Relaxed structures: Fm-3m TiN(100) on P21/m Pt6Si5(001)

12 cells of TiN(100) on 5 of Pt6Si5(001), with [01-2] along [120]; the film is strained by +2.2% and −1.2% in the plane and +0.0% along its normal. The learned potential PET-MAD placed the film on the substrate, for up to three pairs of terminations. DFT then relaxed up to 6 Å on each side of the interface, with the rest of the substrate held and the rest of the film rigid, and the same atoms of each slab alone.

The interface (72 N, 60 Pt, 50 Si and 72 Ti atoms), relaxed in r2SCAN+rVV10:
254
Lattice="-7.0362 6.1741 0 -10.5543 -6.1741 0 0 0 40.32" pbc="T T F"
Pt -14.948 -1.563 6.914
Pt -11.43 -1.562 6.914
Pt -7.912 -1.562 6.914
Pt -4.394 -1.562 6.914
Pt -7.912 4.612 6.914
Si -11.429 -5.386 7.036
Si -14.947 0.788 7.036
Si -11.429 0.788 7.036
Si -7.911 0.788 7.036
Si -4.393 0.788 7.036
Pt -13.19 -3.828 7.078
Pt -9.671 -3.828 7.078
Pt -13.19 2.346 7.078
Pt -9.671 2.346 7.078
Pt -6.153 2.346 7.078
Si -13.19 -1.814 8.451
Si -9.672 -1.814 8.451
Si -6.154 -1.814 8.451
Si -9.672 4.36 8.451
Si -6.154 4.36 8.451
Si -9.675 -4.603 9.286
Si -13.193 1.571 9.286
Si -9.675 1.571 9.286
Si -6.157 1.571 9.286
Si -2.639 1.571 9.286
Pt -14.954 -0.195 9.377
Pt -11.436 -0.195 9.377
Pt -7.918 -0.195 9.377
Pt -4.4 -0.195 9.377
Pt -0.882 -0.195 9.377
Pt -13.194 -1.91 10.886
Pt -9.675 -1.91 10.886
Pt -6.157 -1.91 10.886
Pt -9.675 4.264 10.886
Pt -6.157 4.264 10.886
Pt -11.436 -4.189 10.959
Pt -7.917 -4.189 10.959
Pt -11.436 1.985 10.959
Pt -7.918 1.985 10.959
Pt -4.399 1.985 10.959
Si -14.952 -0.448 11.807
Si -11.434 -0.448 11.807
Si -7.916 -0.448 11.807
Si -4.398 -0.448 11.807
Si -0.879 -0.448 11.807
Si -13.193 -3.55 12.666
Si -9.675 -3.549 12.666
Si -6.157 -3.55 12.666
Si -9.675 2.625 12.666
Si -6.157 2.625 12.666
Pt -13.193 -1.218 13.631
Pt -9.675 -1.218 13.631
Pt -6.157 -1.218 13.631
Pt -2.639 -1.218 13.631
Pt -6.157 4.956 13.631
Pt -11.434 -4.956 13.679
Pt -14.952 1.218 13.679
Pt -11.434 1.218 13.679
Pt -7.916 1.219 13.679
Pt -4.398 1.218 13.679
Si -11.434 -2.625 14.644
Si -7.916 -2.625 14.644
Si -11.434 3.549 14.644
Si -7.916 3.549 14.644
Si -4.398 3.549 14.644
Si -16.711 0.448 15.503
Si -13.193 0.448 15.503
Si -9.675 0.448 15.503
Si -6.157 0.448 15.503
Si -2.639 0.448 15.503
Pt -13.205 -1.998 16.339
Pt -6.054 -1.991 16.335
Pt -6.105 4.225 16.336
Pt -7.941 -4.24 16.423
Pt -9.717 -1.929 16.358
Pt -11.405 1.892 16.423
Pt -4.395 1.891 16.394
Pt -7.965 1.954 16.441
Pt -9.772 4.271 16.383
Pt -11.457 -4.257 16.464
Si -7.888 -1.778 17.892
Pt -13.195 0.208 17.899
Pt -6.243 0.202 17.908
Si -7.929 4.302 17.9
Si -11.471 -1.697 18.016
Si -14.942 -1.534 17.984
Pt -16.79 0.242 17.98
Pt -9.689 0.234 18.036
Si -4.418 -1.521 18.088
Pt -2.617 0.273 18.054
Si -4.406 1.834 18.736
Si -7.936 -4.474 18.831
Si -11.383 1.86 18.803
Si -7.966 1.701 18.92
Si -11.449 -4.43 18.984
Si -6.247 5.161 20.022
Si -9.665 -0.988 20.099
Si -6.266 -0.887 20.099
Si -13.204 -0.837 20.144
Pt -7.919 -2.517 20.16
Si -2.627 -0.871 20.186
Pt -7.998 3.677 20.217
Pt -4.392 3.756 20.187
Pt -11.48 -2.451 20.308
Pt -4.432 -2.383 20.322
Pt -13.08 1.488 20.335
Pt -6.066 1.477 20.346
Pt -9.602 -4.885 20.582
Pt -9.793 1.327 20.642
Pt -2.864 1.44 20.631
N -3.177 1.892 22.746
N -9.635 -5.265 22.758
Ti -9.045 -3.182 22.829
N -11.114 -2.73 22.816
Ti -13.18 -2.19 22.821
N -4.379 -2.236 22.8
N -15.225 -1.7 22.831
Ti -6.455 -1.716 22.843
Ti -10.545 -0.659 22.831
Ti -3.809 -0.187 22.833
Ti -14.594 0.384 22.824
N -9.935 1.408 22.773
Ti -12.014 1.921 22.798
Ti -5.266 2.434 22.823
Ti -9.33 3.487 22.81
Ti -6.732 4.974 22.824
Ti -11.659 -4.782 22.859
N -7.024 -3.735 22.91
N -8.477 -1.14 22.897
N -1.706 -0.654 22.905
N -12.549 -0.163 22.909
N -5.811 0.35 22.881
Ti -7.839 0.886 22.861
N -7.294 2.939 22.896
Ti -9.639 -5.301 24.928
N -11.692 -4.767 24.883
Ti -6.999 -3.739 24.937
N -9.056 -3.23 24.898
Ti -11.117 -2.678 24.932
N -13.167 -2.212 24.881
Ti -4.365 -2.194 24.939
Ti -15.206 -1.691 24.923
N -6.425 -1.687 24.91
Ti -8.475 -1.175 24.945
Ti -1.731 -0.674 24.941
N -10.521 -0.648 24.889
Ti -12.581 -0.151 24.936
N -3.776 -0.145 24.878
N -14.628 0.375 24.878
Ti -5.833 0.361 24.942
N -7.882 0.898 24.891
Ti -9.945 1.394 24.941
N -11.996 1.914 24.897
Ti -3.195 1.892 24.931
N -5.244 2.423 24.901
Ti -7.292 2.976 24.94
N -9.35 3.451 24.881
N -6.704 5.009 24.894
N -9.645 -5.282 27.031
Ti -11.688 -4.769 27.009
Ti -9.064 -3.227 27.025
N -11.11 -2.717 27.042
Ti -13.167 -2.205 27.014
N -4.365 -2.202 27.044
N -15.215 -1.686 27.044
Ti -6.417 -1.684 27.022
Ti -10.524 -0.657 27.022
Ti -3.783 -0.146 27.015
Ti -14.636 0.369 27.013
Ti -7.886 0.887 27.015
N -9.94 1.407 27.032
Ti -11.985 1.923 27.026
N -3.192 1.917 27.027
Ti -5.244 2.435 27.021
Ti -9.355 3.458 27.022
Ti -6.706 5.003 27.02
N -7.008 -3.745 27.056
N -8.475 -1.169 27.057
N -1.727 -0.653 27.053
N -12.576 -0.138 27.055
N -5.832 0.375 27.052
N -7.3 2.943 27.056
N -11.695 -4.772 29.122
N -9.056 -3.228 29.122
N -13.161 -2.199 29.122
N -6.418 -1.685 29.122
N -10.522 -0.656 29.122
N -3.779 -0.141 29.122
N -14.626 0.373 29.122
N -7.883 0.888 29.122
N -11.988 1.917 29.122
N -5.245 2.431 29.122
N -9.349 3.46 29.122
N -6.711 5.004 29.122
Ti -9.645 -5.286 29.15
Ti -7.006 -3.743 29.15
Ti -11.111 -2.714 29.15
Ti -4.368 -2.199 29.15
Ti -15.215 -1.685 29.15
Ti -8.472 -1.17 29.15
Ti -1.729 -0.656 29.15
Ti -12.577 -0.141 29.15
Ti -5.834 0.373 29.15
Ti -9.938 1.402 29.15
Ti -3.195 1.917 29.15
Ti -7.3 2.946 29.15
N -9.643 -5.287 31.247
Ti -11.697 -4.773 31.228
N -7.005 -3.744 31.247
Ti -9.059 -3.23 31.228
N -11.109 -2.715 31.247
Ti -13.163 -2.201 31.228
N -4.366 -2.2 31.247
N -15.214 -1.686 31.247
Ti -6.42 -1.686 31.228
N -8.471 -1.171 31.247
Ti -10.524 -0.657 31.228
N -1.727 -0.657 31.247
N -12.575 -0.142 31.247
Ti -3.781 -0.143 31.228
Ti -14.629 0.372 31.228
N -5.832 0.372 31.247
Ti -7.886 0.886 31.228
N -9.936 1.401 31.247
Ti -11.99 1.915 31.228
N -3.193 1.916 31.247
Ti -5.247 2.43 31.228
N -7.298 2.945 31.247
Ti -9.352 3.459 31.228
Ti -6.713 5.002 31.228
Ti -9.643 -5.289 33.222
Ti -7.004 -3.745 33.222
Ti -11.109 -2.716 33.222
Ti -4.366 -2.202 33.222
Ti -15.213 -1.687 33.222
Ti -8.47 -1.173 33.222
Ti -1.727 -0.658 33.222
Ti -12.575 -0.144 33.222
Ti -5.832 0.371 33.222
Ti -9.936 1.4 33.222
Ti -3.193 1.914 33.222
Ti -7.298 2.944 33.222
N -11.693 -4.771 33.399
N -9.055 -3.227 33.399
N -13.159 -2.198 33.399
N -6.416 -1.684 33.399
N -10.521 -0.655 33.399
N -3.778 -0.141 33.399
N -14.625 0.374 33.399
N -7.882 0.889 33.399
N -11.987 1.918 33.399
N -5.243 2.432 33.399
N -9.348 3.461 33.399
N -6.709 5.005 33.399

The strained slab of Fm-3m TiN(100) alone (72 N and 72 Ti atoms), relaxed in r2SCAN+rVV10:
144
Lattice="-7.0362 6.1741 0 -10.5543 -6.1741 0 0 0 24" pbc="T T F"
N -9.656 -5.263 6.697
N -7.018 -3.719 6.697
N -11.122 -2.69 6.697
N -4.379 -2.176 6.697
N -15.226 -1.661 6.697
N -8.483 -1.147 6.697
N -1.74 -0.632 6.697
N -12.588 -0.117 6.697
N -5.845 0.397 6.697
N -9.949 1.426 6.697
N -3.206 1.941 6.697
N -7.311 2.97 6.697
Ti -11.708 -4.748 6.864
Ti -9.07 -3.205 6.864
Ti -13.174 -2.176 6.864
Ti -6.431 -1.661 6.864
Ti -10.536 -0.632 6.864
Ti -3.793 -0.118 6.864
Ti -14.64 0.397 6.864
Ti -7.897 0.911 6.864
Ti -12.001 1.94 6.864
Ti -5.258 2.455 6.864
Ti -9.363 3.484 6.864
Ti -6.725 5.027 6.864
N -11.708 -4.747 8.834
N -9.069 -3.204 8.834
N -13.174 -2.175 8.834
N -6.431 -1.661 8.834
N -10.535 -0.632 8.834
N -3.792 -0.117 8.834
N -14.64 0.397 8.834
N -7.897 0.912 8.834
N -12.001 1.941 8.834
N -5.258 2.456 8.834
N -9.363 3.484 8.834
N -6.724 5.028 8.834
Ti -9.656 -5.262 8.877
Ti -7.018 -3.719 8.877
Ti -11.121 -2.689 8.877
Ti -4.378 -2.174 8.877
Ti -15.226 -1.66 8.877
Ti -8.483 -1.146 8.877
Ti -1.74 -0.631 8.877
Ti -12.588 -0.117 8.877
Ti -5.845 0.397 8.877
Ti -9.949 1.426 8.877
Ti -3.206 1.94 8.877
Ti -7.311 2.97 8.877
Ti -11.708 -4.748 10.929
Ti -9.07 -3.204 10.93
Ti -13.174 -2.175 10.929
Ti -6.431 -1.661 10.929
Ti -10.535 -0.632 10.929
Ti -3.792 -0.117 10.929
Ti -14.64 0.397 10.929
Ti -7.897 0.912 10.929
Ti -12.001 1.941 10.93
Ti -5.258 2.455 10.93
Ti -9.363 3.485 10.93
Ti -6.724 5.028 10.929
N -9.656 -5.262 10.978
N -7.017 -3.719 10.978
N -11.122 -2.69 10.978
N -4.379 -2.175 10.978
N -15.226 -1.661 10.978
N -8.483 -1.146 10.978
N -1.74 -0.631 10.978
N -12.588 -0.117 10.978
N -5.845 0.397 10.978
N -9.949 1.426 10.978
N -3.206 1.941 10.978
N -7.311 2.97 10.978
N -11.707 -4.747 13.042
N -9.068 -3.203 13.042
N -13.172 -2.174 13.042
N -6.429 -1.66 13.042
N -10.534 -0.631 13.042
N -3.791 -0.116 13.042
N -14.638 0.398 13.042
N -7.895 0.913 13.042
N -12 1.942 13.042
N -5.257 2.456 13.042
N -9.361 3.485 13.042
N -6.723 5.029 13.042
Ti -9.657 -5.261 13.071
Ti -7.018 -3.718 13.071
Ti -11.123 -2.689 13.071
Ti -4.38 -2.175 13.071
Ti -15.227 -1.66 13.071
Ti -8.484 -1.145 13.071
Ti -1.741 -0.631 13.071
Ti -12.589 -0.116 13.071
Ti -5.846 0.398 13.071
Ti -9.95 1.427 13.071
Ti -3.207 1.942 13.071
Ti -7.311 2.971 13.071
Ti -11.709 -4.749 15.148
Ti -9.07 -3.205 15.148
Ti -13.175 -2.176 15.148
Ti -6.432 -1.662 15.148
Ti -10.536 -0.633 15.148
Ti -3.793 -0.118 15.148
Ti -14.641 0.397 15.148
Ti -7.898 0.911 15.148
Ti -12.002 1.94 15.148
Ti -5.259 2.454 15.148
Ti -9.364 3.483 15.148
Ti -6.725 5.027 15.148
N -9.655 -5.263 15.167
N -7.017 -3.719 15.167
N -11.121 -2.69 15.167
N -4.378 -2.176 15.167
N -15.225 -1.661 15.167
N -8.482 -1.147 15.167
N -1.739 -0.632 15.167
N -12.587 -0.118 15.167
N -5.844 0.397 15.167
N -9.948 1.426 15.167
N -3.205 1.94 15.167
N -7.31 2.969 15.167
Ti -9.655 -5.264 17.143
Ti -7.016 -3.72 17.143
Ti -11.121 -2.691 17.143
Ti -4.378 -2.177 17.143
Ti -15.225 -1.662 17.143
Ti -8.482 -1.148 17.143
Ti -1.739 -0.633 17.143
Ti -12.587 -0.119 17.143
Ti -5.844 0.396 17.143
Ti -9.948 1.425 17.143
Ti -3.205 1.939 17.143
Ti -7.31 2.968 17.143
N -11.705 -4.746 17.319
N -9.067 -3.203 17.319
N -13.171 -2.174 17.319
N -6.428 -1.659 17.319
N -10.533 -0.63 17.319
N -3.789 -0.116 17.319
N -14.637 0.399 17.319
N -7.894 0.913 17.319
N -11.998 1.942 17.319
N -5.255 2.457 17.319
N -9.36 3.486 17.319
N -6.721 5.029 17.319

The interface (72 N, 60 Pt, 50 Si and 72 Ti atoms), relaxed in r2SCAN+rVV10:
254
Lattice="-7.0362 6.1741 0 -10.5543 -6.1741 0 0 0 40.32" pbc="T T F"
Si -13.189 -2.916 6.667
Si -9.671 -2.916 6.667
Si -6.152 -2.916 6.667
Si -9.67 3.258 6.667
Si -6.152 3.258 6.667
Si -9.671 -5.461 7.236
Si -13.189 0.713 7.236
Si -9.671 0.713 7.236
Si -6.153 0.713 7.236
Si -2.635 0.713 7.236
Pt -14.947 -1.258 7.251
Pt -11.429 -1.258 7.251
Pt -7.911 -1.258 7.251
Pt -4.393 -1.258 7.251
Pt -7.911 4.916 7.251
Pt -11.436 -5.247 8.96
Pt -13.191 -2.849 9.037
Pt -9.673 -2.848 9.037
Pt -6.155 -2.848 9.037
Pt -14.954 0.927 8.96
Pt -11.436 0.927 8.96
Pt -7.918 0.927 8.96
Pt -4.4 0.927 8.96
Pt -9.673 3.326 9.037
Pt -6.155 3.326 9.037
Si -14.949 -1.377 9.8
Si -11.431 -1.377 9.8
Si -7.913 -1.377 9.8
Si -4.395 -1.377 9.8
Si -7.913 4.798 9.8
Si -9.673 -4.529 10.698
Si -13.191 1.645 10.698
Si -9.673 1.645 10.698
Si -6.155 1.645 10.698
Si -2.637 1.645 10.698
Pt -13.193 -2.167 11.687
Pt -9.675 -2.167 11.687
Pt -6.157 -2.167 11.687
Pt -14.952 0.27 11.736
Pt -11.434 0.27 11.736
Pt -7.916 0.27 11.736
Pt -4.398 0.27 11.736
Pt -0.879 0.27 11.736
Pt -9.675 4.007 11.687
Pt -6.157 4.007 11.687
Si -11.434 -3.573 12.701
Si -7.916 -3.573 12.701
Si -11.434 2.601 12.701
Si -7.916 2.601 12.701
Si -4.398 2.601 12.701
Si -16.711 -0.5 13.559
Si -13.193 -0.5 13.559
Si -9.675 -0.5 13.559
Si -6.157 -0.5 13.559
Si -2.639 -0.5 13.559
Pt -13.193 -2.892 14.388
Pt -9.675 -2.892 14.388
Pt -6.157 -2.892 14.388
Pt -9.675 3.282 14.388
Pt -6.157 3.282 14.388
Pt -11.434 -5.221 14.463
Pt -14.952 0.954 14.463
Pt -11.434 0.954 14.463
Pt -7.916 0.954 14.463
Pt -4.398 0.954 14.463
Si -11.471 -2.568 16.038
Si -7.914 -2.627 16.025
Pt -9.692 -0.758 16.046
Pt -6.142 -0.762 16.049
Pt -13.181 -0.732 15.998
Pt -2.639 -0.748 16.033
Si -11.433 3.567 16.045
Si -7.934 3.569 16.027
Pt -6.192 5.42 16.034
Si -4.372 3.628 16.085
Si -7.9 0.837 16.839
Si -11.499 -5.28 16.883
Si -14.94 0.781 16.858
Si -11.459 0.796 16.899
Si -4.368 0.859 16.882
Pt -7.942 -3.454 18.226
Pt -11.628 -3.3 18.248
Pt -11.443 2.761 18.245
Pt -7.928 2.765 18.226
Si -9.733 -1.902 18.333
Pt -4.278 2.807 18.312
Si -6.12 4.286 18.29
Si -6.191 -1.895 18.484
Pt -13.24 0.422 18.528
Pt -6.139 0.436 18.502
Pt -2.66 0.422 18.539
Pt -16.755 0.484 18.451
Pt -9.598 0.461 18.501
Si -9.683 4.293 18.696
Si -13.268 -1.795 19.362
Pt -7.962 -1.412 20.183
Pt -4.521 -1.365 20.233
Pt -7.754 4.816 20.18
Pt -11.232 -1.164 20.284
Pt -9.844 -3.668 20.418
Pt -15.324 -1.293 20.36
Si -7.971 0.908 20.412
Si -15.05 1.03 20.428
Pt -13.196 2.425 20.546
Pt -6.198 2.44 20.462
Pt -9.73 2.501 20.526
Si -4.445 0.942 20.623
Pt -2.461 2.154 20.625
Si -11.147 -5.448 21.168
Si -11.403 1.015 21.152
N -10.865 -5.567 22.98
Ti -10.163 -3.404 23.042
Ti -14.384 -2.476 23.033
Ti -7.585 -1.956 22.961
N -11.178 1.09 23.007
Ti -10.552 3.272 23.007
Ti -7.895 4.608 22.979
N -12.305 -2.973 23.109
N -5.556 -2.458 23.133
N -9.651 -1.45 23.116
Ti -11.789 -1.018 23.078
N -2.919 -0.945 23.11
Ti -5.013 -0.464 23.113
N -13.759 -0.432 23.11
Ti -15.76 0.021 23.08
N -7.001 0.089 23.12
Ti -9.015 0.589 23.067
Ti -13.276 1.654 23.127
Ti -6.403 2.133 23.071
N -8.46 2.684 23.149
N -5.862 4.2 23.136
N -8.201 -4.01 23.151
Ti -2.451 1.115 23.157
N -4.404 1.613 23.151
Ti -10.86 -5.578 25.134
N -10.255 -3.517 25.134
N -14.367 -2.493 25.134
N -7.616 -1.968 25.132
N -11.725 -0.938 25.143
N -15.831 0.087 25.141
N -9.083 0.609 25.129
Ti -11.127 1.111 25.133
N -10.554 3.162 25.121
N -7.908 4.723 25.122
Ti -8.221 -4.014 25.198
Ti -12.3 -2.993 25.183
Ti -5.566 -2.481 25.197
Ti -9.668 -1.457 25.186
Ti -2.907 -0.979 25.192
Ti -13.778 -0.447 25.196
N -4.983 -0.432 25.171
Ti -7.057 0.079 25.194
N -2.347 1.113 25.171
N -13.194 1.631 25.164
Ti -4.392 1.617 25.211
N -6.443 2.14 25.165
Ti -8.508 2.676 25.182
Ti -5.878 4.203 25.191
N -10.844 -5.575 27.277
N -8.209 -4.031 27.309
Ti -10.251 -3.521 27.27
N -12.306 -3.002 27.298
Ti -14.37 -2.484 27.275
N -5.566 -2.491 27.305
Ti -7.611 -1.973 27.287
N -9.674 -1.459 27.302
Ti -11.73 -0.941 27.268
N -2.925 -0.945 27.305
N -13.774 -0.43 27.306
Ti -4.988 -0.434 27.276
Ti -15.823 0.079 27.256
N -7.034 0.083 27.307
Ti -9.082 0.596 27.259
N -11.138 1.113 27.278
Ti -2.344 1.112 27.258
Ti -13.195 1.634 27.264
N -4.397 1.63 27.315
Ti -6.442 2.145 27.279
N -8.498 2.656 27.303
Ti -10.557 3.173 27.274
N -5.865 4.199 27.306
Ti -7.902 4.716 27.281
Ti -10.844 -5.574 29.405
Ti -8.206 -4.031 29.405
N -10.256 -3.516 29.377
Ti -12.31 -3.002 29.405
N -14.36 -2.487 29.377
Ti -5.567 -2.487 29.405
N -7.617 -1.972 29.377
Ti -9.672 -1.458 29.405
N -11.722 -0.943 29.377
Ti -2.929 -0.943 29.405
Ti -13.776 -0.429 29.405
N -4.979 -0.429 29.377
N -15.826 0.086 29.377
Ti -7.033 0.086 29.405
N -9.083 0.6 29.377
Ti -11.138 1.114 29.405
N -2.34 1.115 29.377
N -13.187 1.629 29.377
Ti -4.395 1.629 29.405
N -6.444 2.144 29.377
Ti -8.499 2.658 29.405
N -10.549 3.173 29.377
Ti -5.861 4.202 29.405
N -7.91 4.716 29.377
N -10.843 -5.575 31.502
N -8.204 -4.032 31.502
Ti -10.258 -3.518 31.482
N -12.309 -3.003 31.502
Ti -14.363 -2.489 31.482
N -5.566 -2.488 31.502
Ti -7.62 -1.974 31.482
N -9.67 -1.459 31.502
Ti -11.724 -0.945 31.482
N -2.927 -0.945 31.502
N -13.775 -0.43 31.502
Ti -4.981 -0.431 31.482
Ti -15.828 0.084 31.482
N -7.031 0.084 31.502
Ti -9.085 0.598 31.482
N -11.136 1.113 31.502
Ti -2.342 1.113 31.482
Ti -13.19 1.627 31.482
N -4.393 1.628 31.502
Ti -6.447 2.142 31.482
N -8.497 2.657 31.502
Ti -10.551 3.171 31.482
N -5.859 4.2 31.502
Ti -7.913 4.714 31.482
Ti -10.843 -5.577 33.477
Ti -8.204 -4.033 33.477
Ti -12.308 -3.004 33.477
Ti -5.565 -2.489 33.477
Ti -9.67 -1.46 33.477
Ti -2.927 -0.946 33.477
Ti -13.774 -0.431 33.477
Ti -7.031 0.083 33.477
Ti -11.136 1.112 33.477
Ti -4.393 1.627 33.477
Ti -8.497 2.656 33.477
Ti -5.859 4.199 33.477
N -10.254 -3.515 33.653
N -14.359 -2.486 33.653
N -7.616 -1.972 33.653
N -11.72 -0.943 33.653
N -4.977 -0.428 33.653
N -15.825 0.086 33.653
N -9.082 0.601 33.653
N -2.339 1.115 33.653
N -13.186 1.63 33.653
N -6.443 2.144 33.653
N -10.547 3.173 33.653
N -7.909 4.717 33.653

The interface (72 N, 60 Pt, 50 Si and 72 Ti atoms), relaxed in r2SCAN+rVV10:
254
Lattice="-7.0362 6.1741 0 -10.5543 -6.1741 0 0 0 40.32" pbc="T T F"
Pt -11.425 -3.533 6.905
Pt -7.907 -3.533 6.905
Si -13.183 -1.993 6.895
Si -9.665 -1.993 6.895
Si -6.147 -1.994 6.895
Pt -11.425 2.641 6.905
Pt -7.907 2.641 6.905
Pt -4.389 2.641 6.905
Si -9.665 4.181 6.895
Si -6.147 4.181 6.895
Pt -16.705 0.325 7.332
Pt -13.187 0.325 7.332
Pt -9.669 0.325 7.332
Pt -6.151 0.325 7.332
Pt -2.633 0.325 7.332
Si -11.428 -5.225 8.902
Pt -14.951 -1.39 8.855
Pt -11.433 -1.39 8.855
Pt -7.915 -1.39 8.855
Pt -4.397 -1.39 8.855
Si -14.946 0.949 8.902
Si -11.428 0.949 8.902
Si -7.91 0.949 8.902
Si -4.391 0.949 8.902
Pt -7.915 4.784 8.855
Pt -13.189 -3.668 9.202
Pt -9.671 -3.668 9.202
Pt -13.189 2.506 9.202
Pt -9.671 2.506 9.202
Pt -6.152 2.506 9.202
Si -13.192 -1.727 10.557
Si -9.674 -1.727 10.557
Si -6.156 -1.727 10.557
Si -9.674 4.447 10.557
Si -6.156 4.447 10.557
Si -9.675 -4.484 11.4
Pt -14.953 -0.176 11.362
Pt -11.435 -0.176 11.362
Pt -7.917 -0.176 11.362
Pt -4.399 -0.176 11.362
Pt -0.881 -0.176 11.362
Si -13.193 1.69 11.4
Si -9.675 1.69 11.4
Si -6.157 1.69 11.4
Si -2.639 1.69 11.4
Pt -11.434 -4.231 13.031
Pt -7.916 -4.231 13.031
Pt -13.193 -1.902 12.956
Pt -9.675 -1.902 12.956
Pt -6.157 -1.902 12.956
Pt -11.434 1.943 13.031
Pt -7.916 1.943 13.031
Pt -4.398 1.943 13.031
Pt -9.675 4.272 12.956
Pt -6.157 4.272 12.956
Si -14.952 -0.448 13.86
Si -11.434 -0.448 13.86
Si -7.916 -0.448 13.86
Si -4.398 -0.448 13.86
Si -0.879 -0.448 13.86
Si -13.193 -3.55 14.719
Si -9.675 -3.549 14.719
Si -6.157 -3.55 14.719
Si -9.675 2.625 14.719
Si -6.157 2.625 14.719
Pt -11.426 -4.974 15.687
Pt -13.196 -1.225 15.689
Pt -9.663 -1.222 15.668
Pt -6.173 -1.232 15.728
Pt -2.63 -1.217 15.674
Pt -14.955 1.187 15.714
Pt -11.441 1.2 15.668
Pt -7.904 1.199 15.708
Pt -4.398 1.191 15.713
Pt -6.183 4.944 15.798
Si -11.449 -2.595 16.682
Si -7.896 -2.636 16.697
Si -11.427 3.543 16.656
Si -4.409 3.541 16.687
Si -7.927 3.585 16.719
Si -13.165 0.425 17.563
Si -9.619 0.355 17.572
Si -6.161 0.427 17.617
Si -2.638 0.4 17.559
Si -16.707 0.472 17.688
Pt -11.505 -4.247 18.347
Pt -11.326 1.824 18.319
Pt -7.841 -4.26 18.413
Pt -9.683 -2.024 18.358
Pt -13.309 -1.909 18.414
Pt -7.931 1.949 18.378
Pt -4.375 1.865 18.404
Pt -9.784 4.244 18.401
Pt -5.937 -1.879 18.516
Pt -5.901 4.346 18.651
Si -7.828 -2.216 19.988
Si -11.429 -1.653 20.016
Si -7.902 4.184 19.951
Pt -2.297 0.184 20.13
Pt -13.087 0.312 20.08
Pt -9.884 -5.565 20.242
Si -4.288 -1.635 20.223
Pt -9.252 -0.044 20.151
Pt -6.309 0.418 20.153
Si -4.23 3.653 20.191
Si -11.106 1.412 20.649
Si -11.675 -4.012 20.869
Si -14.919 1.537 20.944
Si -8.097 1.861 20.934
Si -4.259 1.108 20.961
N -12.137 -3.817 22.698
Ti -11.557 -1.722 22.843
Ti -4.9 -1.259 22.789
Ti -15.743 -0.736 22.82
Ti -9.009 -0.284 22.842
Ti -12.989 0.794 22.845
N -4.235 0.875 22.79
N -15.049 1.379 22.809
N -8.36 1.871 22.768
Ti -3.739 3.057 22.828
Ti -10.047 -4.337 22.927
Ti -7.454 -2.686 22.899
N -9.534 -2.269 22.893
N -13.601 -1.2 22.897
N -6.917 -0.723 22.922
Ti -2.174 0.199 22.868
N -10.998 0.295 22.936
Ti -6.318 1.296 22.916
Ti -10.482 2.494 22.878
N -12.492 2.919 22.918
N -5.753 3.412 22.872
Ti -7.74 3.965 22.889
N -9.812 4.438 22.914
N -7.208 5.95 22.934
Ti -12.164 -3.804 24.913
N -11.584 -1.744 24.924
N -4.846 -1.208 24.927
N -15.685 -0.698 24.905
N -8.952 -0.186 24.932
N -2.207 0.326 24.925
N -13.048 0.839 24.945
Ti -4.259 0.859 24.918
Ti -15.086 1.355 24.937
N -6.315 1.35 24.95
Ti -8.362 1.865 24.938
N -3.661 2.896 24.929
N -7.774 3.913 24.944
N -10.113 -4.32 24.955
N -7.483 -2.768 24.957
Ti -9.546 -2.235 24.983
Ti -13.632 -1.24 24.955
Ti -6.896 -0.73 24.995
Ti -11.011 0.319 24.969
N -10.416 2.378 24.953
Ti -12.456 2.918 24.986
Ti -5.706 3.425 24.965
Ti -9.85 4.458 24.983
Ti -7.196 5.952 24.989
Ti -10.121 -4.312 27.031
Ti -2.209 0.33 27.04
Ti -6.305 1.347 27.031
Ti -3.672 2.895 27.04
N -12.178 -3.799 27.06
Ti -7.487 -2.771 27.055
N -9.536 -2.252 27.089
Ti -11.591 -1.758 27.052
N -13.639 -1.221 27.079
Ti -4.848 -1.224 27.069
Ti -15.693 -0.704 27.054
N -6.901 -0.705 27.094
Ti -8.954 -0.186 27.054
N -11.003 0.319 27.085
Ti -13.05 0.834 27.057
N -4.255 0.837 27.061
N -15.102 1.344 27.072
N -8.366 1.86 27.07
Ti -10.417 2.384 27.055
N -12.47 2.892 27.091
N -5.724 3.409 27.08
Ti -7.775 3.907 27.051
N -9.828 4.438 27.087
N -7.192 5.978 27.091
N -10.12 -4.31 29.156
Ti -12.175 -3.796 29.185
N -7.481 -2.767 29.156
Ti -9.536 -2.252 29.185
N -11.586 -1.738 29.156
Ti -13.64 -1.223 29.185
N -4.843 -1.223 29.156
N -15.69 -0.709 29.156
Ti -6.897 -0.709 29.185
N -8.947 -0.194 29.156
Ti -11.002 0.32 29.185
N -2.204 0.32 29.156
N -13.052 0.835 29.156
Ti -4.259 0.835 29.185
Ti -15.106 1.349 29.185
N -6.309 1.349 29.156
Ti -8.363 1.864 29.185
N -10.413 2.378 29.156
Ti -12.468 2.893 29.185
N -3.67 2.893 29.156
Ti -5.725 3.407 29.185
N -7.774 3.922 29.156
Ti -9.829 4.436 29.185
Ti -7.191 5.98 29.185
Ti -10.122 -4.312 31.262
N -12.173 -3.797 31.282
Ti -7.484 -2.768 31.262
N -9.534 -2.254 31.282
Ti -11.588 -1.74 31.262
N -13.639 -1.225 31.282
Ti -4.845 -1.225 31.262
Ti -15.693 -0.711 31.262
N -6.896 -0.71 31.282
Ti -8.95 -0.196 31.262
N -11 0.319 31.282
Ti -2.207 0.319 31.262
Ti -13.054 0.833 31.262
N -4.257 0.833 31.282
N -15.105 1.348 31.282
Ti -6.311 1.348 31.262
N -8.362 1.863 31.282
Ti -10.415 2.377 31.262
N -12.466 2.892 31.282
Ti -3.672 2.891 31.262
N -5.723 3.406 31.282
Ti -7.777 3.92 31.262
N -9.827 4.435 31.282
N -7.189 5.979 31.282
Ti -12.173 -3.798 33.257
Ti -9.534 -2.255 33.257
Ti -13.638 -1.226 33.257
Ti -6.896 -0.711 33.257
Ti -11 0.318 33.257
Ti -4.257 0.832 33.257
Ti -15.104 1.347 33.257
Ti -8.361 1.861 33.257
Ti -12.466 2.89 33.257
Ti -5.723 3.405 33.257
Ti -9.827 4.434 33.257
Ti -7.189 5.977 33.257
N -10.118 -4.31 33.433
N -7.48 -2.766 33.433
N -11.584 -1.737 33.433
N -4.841 -1.223 33.433
N -15.689 -0.708 33.433
N -8.946 -0.194 33.433
N -2.203 0.321 33.433
N -13.05 0.835 33.433
N -6.307 1.35 33.433
N -10.412 2.379 33.433
N -3.669 2.893 33.433
N -7.773 3.922 33.433
